Relaxed structures from a DFT study of interstitial O near the interface of HfO2/SiO2 on Si(001)

They can include metastable forms and reference structures, such as a clean host or a free molecule. Learned potentials proposed many of the starting structures, and made any amorphous part.

A periodic cell (H4Hf33O131Si122), relaxed in r2SCAN:
290
Lattice="10.8885 0 0 0 10.8885 0 1.0762 -0.3654 37.9438" pbc="T T T"
O 2.929 2.621 0.108
O 8.4 8.005 0.179
Si 4.087 3.768 0.269
Si 2.06 6.96 0.347
Si 9.518 9.185 0.255
Si 1.649 1.646 0.383
Si 4.179 9.283 0.392
Si 7.565 1.709 0.534
Si 7.26 6.885 0.48
Si 9.248 3.477 0.579
Si 0.308 8.056 1.518
Si 5.736 2.684 1.624
Si 2.889 10.836 1.571
Si 3.078 5.362 1.692
Si 5.702 8.097 1.732
Si 8.533 10.814 1.688
Si 0.166 2.662 1.833
Si 8.372 5.282 1.762
Si 4.343 1.262 2.938
Si 1.633 4.044 3.049
Si 9.858 6.681 2.964
Si 1.613 9.417 2.971
Si 7.108 9.464 3.029
Si 7.006 3.986 3.126
Si 4.419 6.678 3.095
Si 9.856 1.177 3.163
Si 3.004 2.615 4.344
Si 8.48 8.046 4.34
Si 8.424 2.585 4.408
Si 0.286 5.372 4.412
Si 2.996 8.058 4.351
Si 5.7 10.798 4.356
Si 5.723 5.335 4.501
Si 0.331 10.714 4.46
Si 9.816 3.957 5.741
Si 4.373 9.4 5.727
Si 1.691 1.238 5.755
Si 7.067 1.233 5.751
Si 4.341 3.94 5.772
Si 1.661 6.708 5.75
Si 7.141 6.697 5.768
Si 9.822 9.363 5.765
Si 0.297 2.588 7.097
Si 5.716 2.578 7.114
Si 3.001 5.323 7.104
Si 8.485 5.316 7.127
Si 0.306 8.024 7.126
Si 5.747 8.041 7.104
Si 3.03 10.748 7.115
Si 8.449 10.749 7.08
Si 9.817 1.209 8.448
Si 7.085 3.946 8.447
Si 4.407 1.181 8.482
Si 1.669 3.945 8.458
Si 4.362 6.676 8.468
Si 9.873 6.652 8.494
Si 1.655 9.387 8.482
Si 7.139 9.375 8.459
Si 3.025 2.552 9.787
Si 8.437 2.563 9.787
Si 5.734 5.309 9.803
Si 8.533 8.043 9.826
Si 5.77 10.683 9.828
Si 11.155 10.718 9.832
Si 0.349 5.296 9.852
Si 3.011 8.033 9.86
Si 1.671 1.171 11.129
Si 4.4 3.888 11.137
Si 9.834 3.905 11.109
Si 7.141 6.681 11.106
Si 7.143 1.137 11.161
Si 4.43 9.335 11.227
Si 1.666 6.68 11.264
Si 9.858 9.367 11.298
Si 11.138 2.491 12.428
Si 8.511 5.326 12.42
Si 5.776 2.488 12.462
Si 3.064 5.257 12.512
Si 3.065 10.759 12.513
Si 5.826 7.953 12.579
Si 8.437 10.715 12.639
Si 11.203 8.008 12.735
Si 1.529 3.956 13.689
Si 7.114 3.951 13.681
Si 4.829 6.148 13.801
Si 9.834 1.2 13.94
Si 4.351 1.302 13.907
Si 9.604 6.699 14.002
Si 1.876 9.36 13.986
Si 7.012 9.44 14.06
O 5.918 4.959 14.219
Si 2.668 2.499 15.06
Si 10.903 5.095 15.055
Si 0.648 0.092 15.21
Si 8.689 2.886 15.16
Si 5.257 10.535 15.283
Si 8.022 7.866 15.522
O 1.674 1.307 15.583
O 9.849 3.955 15.659
Si 3.517 8.916 15.769
Si 4.942 7.008 15.909
O 6.584 7.245 16.039
H 0.833 5.703 16.128
O 3.03 3.34 16.412
O 8.009 2.251 16.507
H 5.825 0.164 16.562
O 11.148 10.349 16.677
O 8.845 8.11 16.931
O 4.633 5.925 17.076
O 2.583 9.09 17.122
O 6.346 3.874 17.643
Si 1.16 9.534 17.767
Si 7.656 2.93 17.941
Si 2.511 3.386 17.949
O 9.987 5.96 17.943
O 0.979 3.983 18.055
Si 5.135 4.844 18.159
Si 9.72 7.538 18.181
O 11.157 8.272 18.232
O 9.068 3.594 18.446
O 2.558 1.881 18.528
Si 10.41 4.533 18.61
O 3.739 4.176 18.69
O 7.139 1.838 19.014
O 1.541 10.39 19.071
O 5.847 5.631 19.376
O 8.927 7.787 19.609
Si 1.923 0.95 19.672
O 6.595 10.291 19.984
O 11.409 1.671 20.071
Si 7.4 0.812 20.24
O 10.627 4.792 20.182
O 9.025 0.602 20.31
Si 6.313 5.306 20.881
O 2.88 0.781 20.951
Si 10.252 1.277 21.101
O 7.77 4.683 21.148
Si 9.145 8.117 21.191
Hf 5.951 8.977 21.297
O 5.227 4.265 21.522
O 6.313 6.807 21.532
O 10.324 9.091 21.491
O 7.004 1.387 21.689
O 3.214 5.898 21.667
Hf 9.674 4.635 21.841
O 4.104 8.382 21.897
O 9.899 2.604 22.02
O 7.809 8.718 22.015
O 9.284 6.739 22.096
O 1.5 7.842 22.124
O 2.774 3.294 22.238
Si 3.822 4.51 22.241
O 10.819 0.41 22.353
Si 2.961 7.329 22.363
O 5.344 10.418 22.584
Hf 3.089 1.183 22.869
Hf 11.498 9.368 23.087
O 11.248 4.978 23.153
Hf 7.524 6.776 23.332
O 2.494 10.095 23.292
Hf 6.509 0.989 23.573
O 4.848 2.115 23.643
O 1.48 1.927 23.733
O 6.416 5.151 23.823
O 3.762 4.766 23.887
Hf 10.339 1.653 24.015
O 8.803 4.994 23.962
O 3.284 7.352 24.04
O 8.32 2.092 24.06
O 5.83 7.75 24.064
Hf 4.376 9.317 24.115
Hf 1.773 3.951 24.188
O 11.406 7.95 24.627
O 10.58 -0.196 24.742
Hf 10.369 6.161 24.74
O 8.671 7.573 24.802
O 6.159 10.263 24.898
Hf 7.442 3.739 25.018
Hf 4.994 6.059 24.996
O 3.655 0.462 25.059
O 10.933 3.213 25.276
O 1.32 5.606 25.481
O 6.513 1.778 25.598
Hf 4.499 2.316 25.788
O 2.655 3.112 25.896
O 5.534 4.136 25.924
Hf 2.099 7.435 25.989
O 3.667 8.886 26.022
O 6.659 6.356 26.337
O 3.703 6.145 26.506
O 8.544 9.858 26.537
O 9.733 6.093 26.618
Hf 6.748 -0.169 26.77
O 1.401 0.867 26.841
Hf 8.241 7.678 26.799
Hf 10.464 10.504 26.785
O 7.948 3.843 26.91
O 1.22 9.204 26.867
Hf 2.963 10.565 26.91
O 9.872 1.543 27.005
Hf 0.886 2.805 27.155
O 4.649 0.931 27.367
O 6.444 8.877 27.557
Hf 6.457 4.982 27.895
O 9.909 8.027 28.045
O 1.891 6.997 28.067
O 7.235 1.192 28.203
O 10.339 3.991 28.205
O 2.197 3.876 28.309
Hf 8.828 2.568 28.372
O 4.869 3.675 28.399
Hf 3.304 5.57 28.474
O 7.965 6.239 28.563
Hf 9.897 5.928 28.755
O 5.168 6.434 28.843
O 2.719 9.795 28.862
O 10.579 10.417 28.869
Hf 11.666 8.586 28.976
Hf 5.568 1.929 29.211
O 0.896 1.943 29.338
O 7.256 3.534 29.407
Hf 5.73 8.372 29.389
O 5.378 10.524 29.658
O 3.696 1.554 29.894
O 11.031 6.992 30.11
Hf 2.34 3.032 30.181
O 9.247 1.945 30.262
O 2.895 5.166 30.369
O 7.342 8.229 30.37
Hf 3.574 10.407 30.515
Hf 10.873 0.559 30.577
O 9.503 4.715 30.751
O 4.364 8.508 30.878
O 0.877 9.415 30.882
O 5.825 2.543 31.235
Hf 7.901 3.29 31.393
O 1.914 0.897 31.597
O 1.036 3.74 31.632
Si 7.679 8.446 31.934
Si 10.553 4.542 31.957
O 3.482 3.423 32.06
O 7.048 4.972 32.072
Hf 11.135 7.909 32.132
O 9.143 7.897 32.203
O 9.852 0.137 32.255
O 2.367 7.252 32.253
O 7.426 10.001 32.275
Hf 2.489 5.225 32.442
Si 4.803 2.632 32.507
O 7.782 1.749 32.625
O 11.208 5.854 32.62
O 3.18 9.868 32.687
O 6.477 7.635 32.768
Si 8.379 0.283 32.896
O 4.229 1.147 32.865
O 4.705 5.982 32.935
Si 2.716 0.505 32.979
Hf 4.027 7.986 32.956
O 9.758 3.605 33.059
Si 6.353 5.979 33.093
O 5.426 3.326 33.844
O 11.185 8.727 33.936
O 1.902 0.786 34.306
O 2.428 5.196 34.399
O 8.252 0.066 34.513
O 7.171 5.857 34.502
Si 9.981 3.436 34.719
O 3.397 7.621 34.813
O 11.508 2.885 35.068
O 9.25 7.46 35.24
O 3.484 2.535 35.324
O 8.792 2.5 35.252
O 9.631 4.908 35.271
Si 1.953 1.953 35.439
Si 5.113 2.784 35.366
Si 2.436 6.439 35.428
Si 10.752 8.122 35.359
Si 7.814 1.228 35.542
O 6.201 1.556 35.503
Si 8.477 6.052 35.462
O 11.815 6.957 35.72
O 5.458 3.774 36.617
O 10.823 9.191 36.61
O 1.882 1.234 36.891
O 2.874 5.837 36.875
O 8.175 0.73 37.027
O 7.867 5.953 36.964
H 5.916 9.481 37.127
H 10.812 3.54 37.197
O 4.183 7.774 37.861

A periodic cell (H4Hf33O131Si122), relaxed in r2SCAN:
290
Lattice="10.8885 0 0 0 10.8885 0 1.0762 -0.3654 37.9438" pbc="T T T"
O 2.837 2.744 0.122
O 8.298 8.128 0.174
Si 9.448 9.278 0.239
Si 4.02 3.866 0.265
Si 1.577 1.744 0.397
Si 1.988 7.054 0.354
Si 4.085 9.396 0.388
Si 7.499 1.808 0.545
Si 7.186 6.982 0.472
Si 9.168 3.589 0.579
Si 0.226 8.155 1.517
Si 2.81 0.061 1.586
Si 5.659 2.789 1.625
Si 8.471 0.03 1.69
Si 3.015 5.473 1.699
Si 5.615 8.206 1.715
Si 0.085 2.776 1.83
Si 8.293 5.395 1.771
Si 4.253 1.389 2.948
Si 1.543 4.17 3.046
Si 9.766 6.805 2.972
Si 1.511 9.542 2.97
Si 7.015 9.585 3.019
Si 6.905 4.116 3.128
Si 4.324 6.818 3.104
Si 9.766 1.307 3.17
Si 2.909 2.748 4.349
Si 8.383 8.177 4.342
Si 5.609 0.039 4.356
Si 8.324 2.719 4.409
Si 0.194 5.5 4.416
Si 2.891 8.202 4.359
Si 0.238 -0.043 4.467
Si 5.626 5.479 4.507
Si 9.703 4.103 5.744
Si 4.261 9.558 5.735
Si 1.585 1.383 5.762
Si 6.959 1.377 5.754
Si 4.229 4.094 5.774
Si 7.035 6.849 5.778
Si 1.545 6.86 5.756
Si 9.714 9.508 5.77
Si 2.928 0.029 7.136
Si 8.339 0.009 7.083
Si 5.614 2.744 7.111
Si 11.066 2.734 7.095
Si 2.884 5.484 7.105
Si 8.369 5.463 7.138
Si 5.637 8.206 7.107
Si 11.071 8.17 7.143
Si 1.514 4.129 8.445
Si 4.291 1.394 8.496
Si 9.692 1.365 8.454
Si 6.976 4.096 8.473
Si 4.266 6.827 8.46
Si 9.716 6.82 8.518
Si 1.545 9.541 8.48
Si 7.003 9.563 8.473
Si 5.675 0.039 9.842
Si 11.026 -0.019 9.818
Si 8.324 2.716 9.826
Si 2.896 2.794 9.778
Si 5.622 5.468 9.825
Si 2.924 8.191 9.838
Si 11.067 5.448 9.863
Si 8.341 8.2 9.854
Si 1.532 1.391 11.051
Si 4.234 4.14 11.186
Si 9.658 4.083 11.18
Si 1.544 6.836 11.197
Si 6.957 6.843 11.193
Si 4.335 9.551 11.171
Si 7.001 1.379 11.266
Si 9.674 9.544 11.271
Si 2.942 0.092 12.377
Si 11.049 2.667 12.427
Si 5.564 2.754 12.538
Si 8.309 5.48 12.534
Si 2.932 5.542 12.578
Si 5.66 8.207 12.618
Si 11.07 8.158 12.59
Si 8.302 -0.016 12.701
Si 1.532 4.045 13.694
Si 1.676 9.581 13.723
Si 4.261 1.322 13.894
Si 9.857 1.256 13.916
Si 6.79 4.24 13.864
Si 9.711 6.763 13.955
Si 4.194 6.978 14.026
Si 6.997 9.486 14.155
O 7.597 3.276 14.899
Si 2.623 2.518 15.053
Si 10.966 5.146 15.107
Si 0.609 0.143 15.15
Si 3.272 8.807 15.219
Si 5.091 10.427 15.221
Si 5.767 5.829 15.275
Si 9.001 2.721 15.451
Si 8.229 7.827 15.466
O 1.577 1.384 15.599
O 7.017 6.776 15.747
O 9.993 3.984 15.794
H 0.89 5.829 16.138
O 3.051 3.337 16.389
H 5.357 -0.002 16.615
O 11.222 10.242 16.564
O 5.124 5.369 16.699
O 2.505 8.659 16.692
O 8.588 1.957 16.825
O 8.909 8.053 16.955
Si 1.297 9.361 17.548
O 6.676 3.571 17.734
Si 2.672 3.355 17.962
O 10.1 5.907 18.004
Si 8.001 2.713 18.134
Si 5.444 4.581 18.065
O 1.175 4.004 18.165
Si 9.805 7.49 18.199
O 11.23 8.251 18.229
O 2.722 1.852 18.532
O 3.983 4.086 18.613
O 9.317 3.514 18.689
Si 10.608 4.533 18.726
O 1.972 10.245 18.723
O 7.382 1.655 19.165
O 6.051 5.496 19.259
Si 2.11 0.756 19.532
O 9.02 7.726 19.63
O 0.627 1.317 19.909
O 6.693 10.101 20.008
Si 7.573 0.557 20.317
O 10.835 4.853 20.285
O 9.182 0.287 20.371
Si 6.417 5.189 20.805
O 2.98 0.588 20.879
Si 10.424 1.056 21.044
O 7.858 4.554 21.135
Si 9.219 7.997 21.222
Hf 6.011 8.824 21.335
O 5.304 4.171 21.44
O 6.388 6.677 21.477
O 10.383 8.971 21.57
O 3.268 5.767 21.664
O 7.196 1.141 21.76
Hf 9.759 4.485 21.836
O 10.051 2.435 21.893
O 4.155 8.246 21.875
O 9.354 6.599 22.095
O 7.876 8.574 22.052
O 2.881 3.146 22.174
Si 3.909 4.377 22.196
O 1.56 7.706 22.151
O 11.047 0.291 22.333
Si 3.025 7.196 22.367
O 5.386 10.3 22.605
Hf 3.183 1.043 22.797
Hf 0.701 9.244 23.12
O 11.314 4.823 23.165
Hf 7.597 6.64 23.316
O 2.59 9.967 23.295
Hf 6.597 0.834 23.608
O 4.934 1.972 23.611
O 1.611 1.818 23.732
O 6.485 5.022 23.821
O 3.853 4.616 23.854
Hf 10.45 1.549 23.954
O 8.431 1.997 24.05
O 8.879 4.872 23.952
O 3.355 7.221 24.045
O 5.889 7.625 24.017
Hf 4.438 9.199 24.136
Hf 1.866 3.831 24.184
Hf 10.439 6.044 24.738
O 11.47 7.838 24.659
O 10.64 10.611 24.733
O 8.727 7.454 24.787
O 6.225 10.13 24.929
Hf 7.522 3.62 25.015
Hf 5.054 5.938 24.982
O 3.732 0.344 25.064
O 11.017 3.074 25.262
O 1.387 5.487 25.479
O 6.598 1.668 25.589
Hf 4.557 2.21 25.743
O 2.731 3.016 25.908
O 5.602 4.021 25.927
Hf 2.162 7.323 26.011
O 3.721 8.776 26.038
O 6.7 6.282 26.326
O 3.769 6.03 26.506
O 8.606 9.776 26.533
O 9.793 6.001 26.61
Hf 6.82 -0.246 26.793
O 1.46 0.781 26.848
Hf 8.3 7.591 26.784
Hf 10.525 10.429 26.788
O 8.005 3.767 26.911
O 1.282 9.125 26.869
Hf 3.023 10.479 26.907
O 9.93 1.461 27.043
Hf 0.941 2.719 27.161
O 4.696 0.885 27.366
O 6.503 8.806 27.572
Hf 6.511 4.918 27.888
O 9.975 7.947 28.023
O 1.95 6.909 28.072
O 7.276 1.131 28.22
O 10.395 3.921 28.206
O 2.244 3.792 28.322
Hf 8.88 2.504 28.383
O 4.908 3.659 28.437
Hf 3.377 5.474 28.489
O 8.023 6.177 28.547
Hf 9.955 5.861 28.751
O 5.223 6.382 28.852
O 2.769 9.726 28.867
O 10.62 10.338 28.872
Hf 0.834 8.518 28.976
Hf 5.599 1.884 29.21
O 0.925 1.869 29.346
O 7.296 3.476 29.406
Hf 5.762 8.319 29.395
O 5.409 10.48 29.661
O 3.729 1.51 29.902
O 11.07 6.941 30.113
Hf 2.353 2.971 30.202
O 9.282 1.894 30.279
O 2.908 5.114 30.378
O 7.377 8.196 30.373
Hf 3.606 10.365 30.52
Hf 10.896 0.494 30.584
O 9.529 4.677 30.735
O 4.396 8.47 30.89
O 0.917 9.367 30.884
O 5.844 2.512 31.238
Hf 7.923 3.253 31.394
O 1.938 0.864 31.602
O 1.046 3.696 31.647
Si 7.704 8.405 31.941
Si 10.568 4.512 31.952
O 3.49 3.382 32.073
O 7.062 4.936 32.068
Hf 11.157 7.873 32.134
O 9.165 7.844 32.205
O 9.873 0.094 32.272
O 2.385 7.218 32.255
O 7.454 9.954 32.306
Si 4.822 2.603 32.511
Hf 2.505 5.19 32.454
O 7.799 1.71 32.621
O 11.227 5.82 32.62
O 3.203 9.842 32.696
O 6.49 7.595 32.76
Si 8.399 0.25 32.914
O 4.253 1.119 32.884
O 4.712 5.947 32.939
Si 2.738 0.48 32.989
Hf 4.046 7.957 32.957
O 9.745 3.6 33.054
Si 6.362 5.941 33.087
O 5.431 3.323 33.842
O 11.186 8.728 33.923
O 1.911 0.781 34.307
O 2.423 5.202 34.416
O 8.247 0.07 34.538
O 7.171 5.834 34.5
Si 9.965 3.445 34.715
O 3.4 7.621 34.813
O 11.49 2.889 35.053
O 8.768 2.518 35.243
O 9.241 7.472 35.229
O 3.469 2.545 35.317
O 9.623 4.919 35.271
Si 1.938 1.963 35.428
Si 5.096 2.803 35.367
Si 2.423 6.457 35.433
Si 10.738 8.144 35.35
Si 7.793 1.248 35.546
O 6.18 1.575 35.515
Si 8.47 6.064 35.46
O 11.805 6.986 35.723
O 5.421 3.815 36.606
O 10.788 9.232 36.588
O 1.84 1.277 36.894
O 2.848 5.887 36.897
O 8.141 0.786 37.045
O 7.846 6 36.959
H 5.808 9.601 37.12
H 10.733 3.645 37.194
O 4.078 7.895 37.86

A periodic cell (H4Hf33O131Si122), relaxed in HSE06:
290
Lattice="10.8885 0 0 0 10.8885 0 1.0762 -0.3654 37.9438" pbc="T T T"
O 2.869 2.701 0.157
O 8.333 8.09 0.215
Si 4.043 3.828 0.291
Si 9.473 9.245 0.267
Si 1.607 1.707 0.42
Si 2.016 7.033 0.37
Si 4.117 9.368 0.421
Si 7.211 6.954 0.499
Si 7.519 1.775 0.573
Si 9.187 3.548 0.617
Si 0.255 8.124 1.538
Si 2.839 0.029 1.613
Si 8.493 -0.006 1.71
Si 5.684 2.755 1.652
Si 3.035 5.44 1.711
Si 5.643 8.173 1.744
Si 8.316 5.361 1.793
Si 0.113 2.737 1.853
Si 4.284 1.352 2.97
Si 9.798 6.767 2.986
Si 1.542 9.505 2.99
Si 7.047 9.547 3.042
Si 1.573 4.134 3.062
Si 6.938 4.075 3.149
Si 4.353 6.775 3.12
Si 9.796 1.265 3.186
Si 5.641 0 4.373
Si 2.941 2.713 4.362
Si 8.361 2.678 4.425
Si 0.225 5.463 4.428
Si 8.417 8.136 4.354
Si 2.922 8.162 4.373
Si 5.655 5.434 4.518
Si 0.269 10.806 4.481
Si 4.297 9.513 5.746
Si 1.622 1.342 5.768
Si 6.994 1.335 5.765
Si 4.262 4.053 5.787
Si 9.747 4.06 5.757
Si 1.578 6.819 5.768
Si 7.072 6.797 5.78
Si 9.748 9.466 5.779
Si 2.963 -0.012 7.14
Si 8.375 -0.035 7.089
Si 0.231 2.696 7.106
Si 5.649 2.701 7.118
Si 2.92 5.444 7.114
Si 8.407 5.417 7.143
Si 0.215 8.129 7.15
Si 5.671 8.145 7.102
Si 9.738 1.326 8.445
Si 4.327 1.351 8.501
Si 1.574 4.084 8.465
Si 7.013 4.052 8.475
Si 4.303 6.78 8.47
Si 9.757 6.772 8.521
Si 1.583 9.499 8.48
Si 7.043 9.491 8.455
Si 11.07 -0.052 9.808
Si 5.704 -0.045 9.802
Si 8.37 2.67 9.812
Si 2.966 2.761 9.812
Si 5.659 5.417 9.832
Si 2.959 8.15 9.839
Si 11.116 5.407 9.863
Si 8.375 8.143 9.854
Si 1.573 1.357 11.046
Si 7.065 1.258 11.189
Si 9.7 4.047 11.166
Si 4.337 4.076 11.245
Si 1.602 6.783 11.204
Si 6.985 6.792 11.198
Si 4.362 9.511 11.172
Si 9.725 9.493 11.242
Si 2.981 0.071 12.377
Si 11.079 2.63 12.413
Si 5.708 2.605 12.513
Si 8.35 5.436 12.528
Si 2.99 5.493 12.599
Si 11.116 8.13 12.565
Si 5.684 8.167 12.612
Si 8.356 -0.081 12.665
Si 1.542 4.025 13.688
Si 1.663 9.599 13.709
Si 7.12 3.9 13.842
Si 4.303 1.306 13.893
Si 9.83 1.265 13.904
Si 9.718 6.78 13.918
Si 4.197 6.989 14.034
Si 7.008 9.464 14.123
O 6.02 4.52 14.898
Si 10.933 5.147 15.045
Si 0.602 0.175 15.139
Si 2.659 2.527 15.051
Si 8.774 2.888 15.158
Si 3.257 8.823 15.199
Si 5.106 10.402 15.205
Si 8.221 7.833 15.443
Si 5.642 5.964 15.508
O 1.619 1.375 15.568
O 9.854 4.036 15.643
O 7.024 6.774 15.747
H 0.828 5.774 16.131
O 3.044 3.351 16.402
O 8.111 2.227 16.497
O 11.219 10.271 16.549
H 5.394 -0.053 16.602
O 2.499 8.687 16.678
O 8.899 8.103 16.923
O 4.97 5.748 16.96
Si 1.289 9.384 17.529
O 6.424 3.695 17.814
Si 2.558 3.393 17.947
Si 7.78 2.811 17.971
O 10.035 5.944 17.963
O 1.033 3.986 18.066
Si 5.246 4.744 18.188
Si 9.781 7.529 18.17
O 11.216 8.27 18.196
O 2.635 1.904 18.542
O 9.162 3.536 18.459
Si 10.467 4.52 18.622
O 3.783 4.205 18.661
O 1.949 10.272 18.709
O 7.343 1.635 18.976
O 5.902 5.582 19.396
Si 2.045 0.782 19.524
O 9.007 7.768 19.606
O 11.435 1.295 19.9
O 6.631 10.154 19.971
Si 7.478 0.642 20.235
O 10.675 4.759 20.195
O 9.078 0.362 20.393
O 2.914 0.637 20.871
Si 6.363 5.21 20.892
Si 10.352 1.081 21.05
O 7.808 4.565 21.151
Si 9.192 8.022 21.203
Hf 5.992 8.852 21.292
O 5.269 4.173 21.515
O 7.041 1.272 21.647
O 6.361 6.698 21.559
O 10.364 8.977 21.569
O 3.255 5.803 21.687
Hf 9.712 4.512 21.834
O 10.022 2.464 21.904
O 4.153 8.276 21.898
O 7.849 8.608 22.015
O 9.308 6.622 22.072
O 2.823 3.198 22.204
Si 3.867 4.41 22.236
O 1.557 7.746 22.15
O 10.969 0.307 22.336
Si 3.016 7.234 22.382
O 5.413 10.299 22.582
Hf 3.119 1.079 22.787
Hf 0.681 9.272 23.117
O 11.269 4.855 23.16
Hf 7.573 6.684 23.344
O 2.572 10.004 23.279
Hf 6.564 0.897 23.534
O 4.871 1.979 23.588
O 1.555 1.848 23.72
O 6.463 5.059 23.846
O 3.816 4.647 23.884
Hf 10.413 1.576 23.956
O 8.388 2.029 24.01
O 8.846 4.915 23.962
O 3.342 7.257 24.053
O 5.876 7.656 24.079
Hf 4.436 9.235 24.131
Hf 1.82 3.862 24.192
Hf 10.415 6.076 24.744
O 11.456 7.868 24.655
O 10.625 10.644 24.74
O 8.724 7.49 24.8
O 6.206 10.2 24.9
Hf 7.489 3.653 25.028
Hf 5.035 5.964 25.009
O 3.696 0.367 25.071
O 10.988 3.1 25.268
O 6.561 1.72 25.538
O 1.363 5.522 25.471
Hf 4.526 2.227 25.718
O 2.696 3.033 25.901
O 5.573 4.047 25.946
Hf 2.146 7.355 26.015
O 3.699 8.813 26.03
O 6.692 6.3 26.347
O 3.743 6.068 26.52
O 8.596 9.802 26.533
O 9.776 6.031 26.619
Hf 6.812 -0.213 26.763
Hf 8.29 7.616 26.798
Hf 10.517 10.459 26.793
O 1.444 0.803 26.864
O 7.975 3.786 26.924
O 1.269 9.15 26.878
Hf 3.009 10.504 26.917
O 9.918 1.487 27.05
Hf 0.923 2.74 27.169
O 4.682 0.926 27.352
O 6.495 8.854 27.57
Hf 6.5 4.946 27.913
O 9.961 7.964 28.035
O 1.931 6.933 28.073
O 7.25 1.168 28.19
O 10.374 3.941 28.212
O 2.23 3.815 28.325
Hf 8.861 2.525 28.389
O 4.898 3.705 28.48
Hf 3.364 5.5 28.499
O 8.015 6.2 28.562
Hf 9.946 5.885 28.755
O 5.205 6.424 28.856
O 2.764 9.744 28.878
O 10.615 10.356 28.874
Hf 0.822 8.538 28.981
Hf 5.585 1.906 29.211
O 0.914 1.895 29.365
O 7.288 3.491 29.421
Hf 5.759 8.362 29.399
O 5.394 10.51 29.656
O 3.72 1.531 29.905
O 11.059 6.96 30.117
Hf 2.35 2.997 30.206
O 9.259 1.892 30.274
O 2.886 5.13 30.382
O 7.368 8.236 30.383
Hf 3.598 10.39 30.53
Hf 10.886 0.509 30.587
O 9.537 4.663 30.773
O 4.407 8.508 30.905
O 0.899 9.379 30.888
O 5.85 2.505 31.253
Hf 7.923 3.258 31.408
O 1.936 0.865 31.61
O 1.063 3.705 31.672
Si 7.71 8.426 31.947
Si 10.582 4.51 31.983
O 3.511 3.408 32.064
O 7.068 4.937 32.099
Hf 11.159 7.881 32.143
O 9.17 7.866 32.2
O 9.876 0.111 32.279
O 2.398 7.231 32.265
O 7.462 9.97 32.327
Si 4.823 2.61 32.518
Hf 2.516 5.206 32.463
O 7.817 1.724 32.642
O 11.241 5.83 32.622
O 3.203 9.855 32.706
O 6.51 7.606 32.768
Si 8.41 0.263 32.93
O 4.239 1.133 32.881
Si 2.731 0.487 32.999
O 4.733 5.972 32.956
Hf 4.055 7.972 32.968
O 9.784 3.602 33.098
Si 6.38 5.958 33.106
O 5.425 3.309 33.86
O 11.183 8.717 33.941
O 1.913 0.789 34.319
O 2.442 5.219 34.422
O 7.188 5.852 34.519
O 8.268 0.074 34.551
Si 9.991 3.439 34.755
O 3.418 7.634 34.824
O 11.514 2.886 35.106
O 3.487 2.522 35.347
O 8.801 2.504 35.275
O 9.628 4.907 35.31
O 9.263 7.457 35.259
Si 5.112 2.783 35.385
Si 2.449 6.467 35.443
Si 10.755 8.135 35.372
O 6.207 1.567 35.523
Si 1.956 1.948 35.46
Si 8.482 6.059 35.488
Si 7.818 1.242 35.568
O 11.832 6.989 35.737
O 5.437 3.78 36.633
O 10.802 9.209 36.618
O 1.873 1.244 36.916
O 2.875 5.892 36.903
O 7.856 5.994 36.984
O 8.155 0.778 37.066
H 10.742 3.601 37.229
H 5.843 9.572 37.154
O 4.109 7.871 37.897
